Relaxed structures: Fm-3m Au(110) on P21/c Pt5Se4(001)

8 cells of Au(110) on 3 of Pt5Se4(001), with [001] along [1-10]; the film is strained by −1.7% and −2.3% in the plane and +3.2% along its normal. The learned potential PET-MAD placed the film on the substrate, for up to three pairs of terminations. DFT then relaxed up to 6 Å on each side of the interface, with the rest of the substrate held and the rest of the film rigid, and the same atoms of each slab alone.

The interface (Au64Pt45Se36), relaxed in r2SCAN+rVV10:
145
Lattice="4.6365 6.6025 0 -9.2729 6.6025 0 0 0 40.32" pbc="T T F"
Pt -3.874 4.37 6.673
Pt 0.763 4.37 6.673
Se -7.114 6.333 6.676
Se -2.478 6.333 6.676
Se 2.159 6.333 6.676
Pt -3.874 10.973 6.673
Se -0.639 2.389 6.771
Se -5.275 8.992 6.771
Se -0.639 8.992 6.771
Pt -8.5 7.694 8.321
Pt -3.863 7.694 8.321
Pt 0.773 7.694 8.321
Pt -2.272 3.248 8.393
Pt -5.467 5.492 8.356
Pt -0.831 5.492 8.356
Pt 3.806 5.492 8.356
Pt -6.908 9.85 8.393
Pt -2.272 9.85 8.393
Se -4.024 4.181 9.907
Se 0.612 4.181 9.907
Se -6.805 6.825 9.906
Se -2.169 6.825 9.906
Se 2.468 6.825 9.906
Se -4.024 10.784 9.907
Pt -0.752 2.177 10.232
Pt -5.389 8.779 10.232
Pt -0.752 8.779 10.232
Pt -3.074 5.485 11.918
Pt 1.563 5.485 11.918
Pt -3.074 12.088 11.918
Se 0.176 0.87 12.229
Se -4.46 7.473 12.229
Se 0.176 7.473 12.229
Se -1.693 3.504 12.295
Se -6.33 10.106 12.295
Se -1.693 10.106 12.295
Pt -3.096 2.211 13.836
Pt 1.541 2.211 13.836
Pt -4.636 4.396 13.813
Pt 0 4.396 13.813
Pt -6.177 6.58 13.79
Pt -1.541 6.58 13.79
Pt 3.096 6.58 13.79
Pt -3.096 8.814 13.836
Pt -4.636 10.998 13.813
Se -2.943 5.288 15.331
Se 1.693 5.288 15.331
Se -2.943 11.89 15.331
Se -0.176 1.319 15.397
Se -4.813 7.922 15.397
Se -0.176 7.922 15.397
Pt -1.563 3.307 15.708
Pt -6.199 9.909 15.708
Pt -1.563 9.909 15.708
Pt -8.515 6.639 17.409
Pt -3.878 6.613 17.391
Pt 0.738 6.62 17.4
Se -2.515 2.006 17.731
Se -5.261 4.615 17.729
Se -0.582 4.583 17.727
Se -7.099 8.597 17.725
Se -2.508 8.613 17.716
Se -5.298 11.269 17.749
Pt -6.965 5.542 19.25
Pt -2.308 5.474 19.213
Pt -0.788 1.118 19.288
Pt -3.854 3.322 19.321
Pt 0.836 3.311 19.306
Pt 2.264 5.559 19.286
Pt -5.39 7.718 19.274
Pt -0.805 7.699 19.271
Pt -3.865 9.986 19.288
Se -3.935 6.411 20.779
Se -8.567 6.498 20.836
Se 0.558 6.397 20.873
Se -2.19 9.062 20.903
Se -2.208 2.417 20.975
Pt -0.764 4.359 21.042
Se -6.699 9.118 21.012
Pt -5.389 4.449 21.092
Pt -5.364 11.142 21.073
Au 0.534 2.99 23.141
Au 2.894 6.045 23.2
Au 0.654 7.795 23.212
Au -4.168 6.098 23.326
Au -6.467 7.816 23.288
Au -1.67 9.516 23.362
Au -4.03 11.085 23.397
Au -1.819 4.551 23.461
Au -1.727 1.992 24.658
Au 0.58 5.363 24.707
Au -8.75 7.028 24.664
Au -1.738 7.033 24.656
Au -4.091 8.603 24.667
Au -6.419 10.27 24.716
Au -4.061 3.632 24.768
Au -6.425 5.383 24.752
Au 0.54 2.866 26.19
Au -4.062 6.17 26.211
Au 2.888 6.162 26.214
Au -6.41 7.824 26.225
Au 0.571 7.804 26.21
Au -1.776 9.459 26.231
Au -1.76 4.527 26.288
Au -4.084 11.1 26.262
Au -1.761 2.03 27.709
Au -4.087 3.685 27.733
Au -6.393 5.344 27.728
Au 0.565 5.342 27.715
Au -8.718 6.997 27.711
Au -1.754 7.003 27.718
Au -4.087 8.628 27.719
Au -6.41 10.288 27.712
Au 0.556 2.862 29.218
Au -1.762 4.513 29.218
Au -4.08 6.164 29.218
Au 2.874 6.164 29.218
Au -6.399 7.814 29.218
Au 0.556 7.814 29.218
Au -1.762 9.465 29.218
Au -4.08 11.116 29.218
Au -1.761 2.035 30.701
Au -4.079 3.685 30.701
Au -6.397 5.336 30.701
Au 0.558 5.336 30.701
Au -8.715 6.987 30.701
Au -1.761 6.987 30.701
Au -4.079 8.637 30.701
Au -6.397 10.288 30.701
Au 0.559 2.858 32.293
Au -1.759 4.508 32.293
Au -4.078 6.159 32.293
Au 2.877 6.159 32.293
Au -6.396 7.81 32.293
Au 0.559 7.81 32.293
Au -1.759 9.46 32.293
Au -4.078 11.111 32.293
Au -1.756 2.032 33.649
Au -4.074 3.682 33.649
Au -6.392 5.333 33.649
Au 0.562 5.333 33.649
Au -8.711 6.984 33.649
Au -1.756 6.984 33.649
Au -4.074 8.634 33.649
Au -6.392 10.285 33.649

The strained slab of Fm-3m Au(110) alone (Au64), relaxed in r2SCAN+rVV10:
64
Lattice="4.6365 6.6025 0 -9.2729 6.6025 0 0 0 24" pbc="T T F"
Au 0.549 2.87 6.856
Au -1.769 4.521 6.856
Au -4.087 6.172 6.856
Au 2.868 6.172 6.856
Au -6.405 7.822 6.856
Au 0.549 7.822 6.856
Au -1.769 9.473 6.856
Au -4.087 11.124 6.856
Au -1.769 2.046 8.203
Au -4.088 3.696 8.203
Au -6.406 5.347 8.203
Au 0.549 5.347 8.203
Au -8.724 6.997 8.203
Au -1.769 6.997 8.203
Au -4.088 8.648 8.203
Au -6.406 10.299 8.203
Au 0.547 2.872 9.782
Au -1.771 4.522 9.782
Au -4.089 6.173 9.782
Au 2.866 6.173 9.782
Au -6.407 7.824 9.782
Au 0.547 7.824 9.782
Au -1.771 9.474 9.782
Au -4.089 11.125 9.782
Au -1.771 2.047 11.241
Au -4.089 3.697 11.241
Au -6.408 5.348 11.241
Au 0.547 5.348 11.241
Au -8.726 6.999 11.241
Au -1.771 6.999 11.241
Au -4.09 8.649 11.241
Au -6.408 10.3 11.241
Au 0.547 2.872 12.762
Au -1.771 4.523 12.762
Au -4.09 6.173 12.762
Au 2.865 6.173 12.762
Au -6.408 7.824 12.762
Au 0.547 7.824 12.762
Au -1.771 9.475 12.762
Au -4.09 11.125 12.762
Au -1.77 2.044 14.246
Au -4.088 3.695 14.246
Au -6.406 5.345 14.246
Au 0.548 5.345 14.246
Au -8.725 6.996 14.246
Au -1.77 6.996 14.246
Au -4.088 8.647 14.246
Au -6.406 10.297 14.246
Au 0.55 2.867 15.838
Au -1.769 4.518 15.838
Au -4.087 6.169 15.838
Au 2.868 6.169 15.838
Au -6.405 7.819 15.838
Au 0.55 7.819 15.838
Au -1.769 9.47 15.838
Au -4.087 11.12 15.838
Au -1.765 2.041 17.193
Au -4.083 3.692 17.193
Au -6.402 5.343 17.193
Au 0.553 5.343 17.193
Au -8.72 6.993 17.193
Au -1.765 6.993 17.193
Au -4.083 8.644 17.193
Au -6.402 10.294 17.193
